Relaxed structures from a DFT study of the aqueous oxidation of the Ge-Ge bond of Ge(GeH3)2(OH)-GeH3 (a cluster model of germanium) by peracetic acid; 3 further explicit waters, one-step oxidation

They can include metastable forms and fragments. Learned potentials proposed many of the starting structures.

The reactants' complex (2 C, 4 Ge, 20 H and 7 O atoms, singlet), relaxed in B3LYP-D4 in a continuum of water:
33
pbc="F F F"
O -0.639 -0.19 -0.43
Ge -0.987 -0.146 1.402
Ge 1.104 0.519 2.484
Ge -2.76 1.522 1.532
Ge -1.706 -2.42 1.943
O -0.2 2.059 -1.59
O 0.835 2.564 -0.743
C 2.069 2.105 -1.059
C 3.105 2.731 -0.175
O 2.278 1.297 -1.94
O 1.588 -1.466 -1.234
O -2.239 -1.873 -1.864
O 0.048 -2.959 -2.967
H 0.197 -0.692 -0.639
H 2.299 -0.079 1.715
H 1.245 2.052 2.515
H 1.13 -0.008 3.933
H -3.909 1.148 0.573
H -2.216 2.911 1.144
H -3.312 1.587 2.97
H -2.092 -2.522 3.432
H -2.928 -2.808 1.084
H -0.568 -3.421 1.655
H -0.428 1.169 -1.137
H 3.63 1.927 0.36
H 3.833 3.251 -0.816
H 2.667 3.434 0.544
H 1.959 -0.679 -1.671
H 1.148 -1.991 -1.946
H -1.742 -1.219 -1.311
H -2.66 -2.464 -1.22
H 0.074 -2.717 -3.905
H -0.823 -2.623 -2.638

The products' complex (2 C, 4 Ge, 20 H and 7 O atoms, singlet), relaxed in B3LYP-D4 in a continuum of water:
33
pbc="F F F"
O 1.292 0.927 -0.392
Ge 1.287 -0.893 -0.362
Ge 1.224 -1.676 1.958
Ge 3.034 -1.568 -1.929
Ge -1.027 -2.903 -1.482
O -0.333 -1.258 -1.129
O -1.99 0.894 2.052
C -0.913 1.482 2.522
C -0.855 1.549 4.021
O -0.015 1.92 1.8
O 0.786 2.109 -2.763
O -1.74 2.814 -1.989
O -2.205 0.577 -0.466
H 0.742 1.304 0.334
H 1.669 -3.15 2.015
H -0.211 -1.554 2.5
H 2.178 -0.824 2.815
H 4.411 -1.119 -1.407
H 2.758 -0.914 -3.297
H 3.018 -3.1 -2.079
H -2.489 -2.623 -1.854
H -0.225 -3.504 -2.649
H -0.895 -3.754 -0.207
H -1.52 -0.081 -0.751
H -0.59 0.546 4.395
H -0.09 2.265 4.347
H -1.838 1.812 4.439
H 0.766 1.399 -3.422
H 1.003 1.655 -1.907
H -0.848 2.601 -2.363
H -2.331 2.866 -2.755
H -2.05 1.385 -1.015
H -2.005 0.82 1.02

A reactant or product on its own (4 Ge, 10 H and 2 O atoms, singlet), relaxed in B3LYP-D4 in a continuum of water:
16
pbc="F F F"
O 1.586 -0.625 1.327
Ge 0.327 0.317 0.381
Ge 1.008 0.355 -1.976
Ge 0.019 2.385 1.636
O -1.219 -0.607 0.584
Ge -1.662 -2.216 -0.129
H 1.967 -1.343 0.797
H 1.579 -1.018 -2.381
H -0.203 0.69 -2.867
H 2.093 1.432 -2.166
H 1.298 3.238 1.549
H -0.282 2.057 3.111
H -1.16 3.172 1.034
H -3.175 -2.339 0.105
H -0.875 -3.307 0.62
H -1.3 -2.191 -1.625
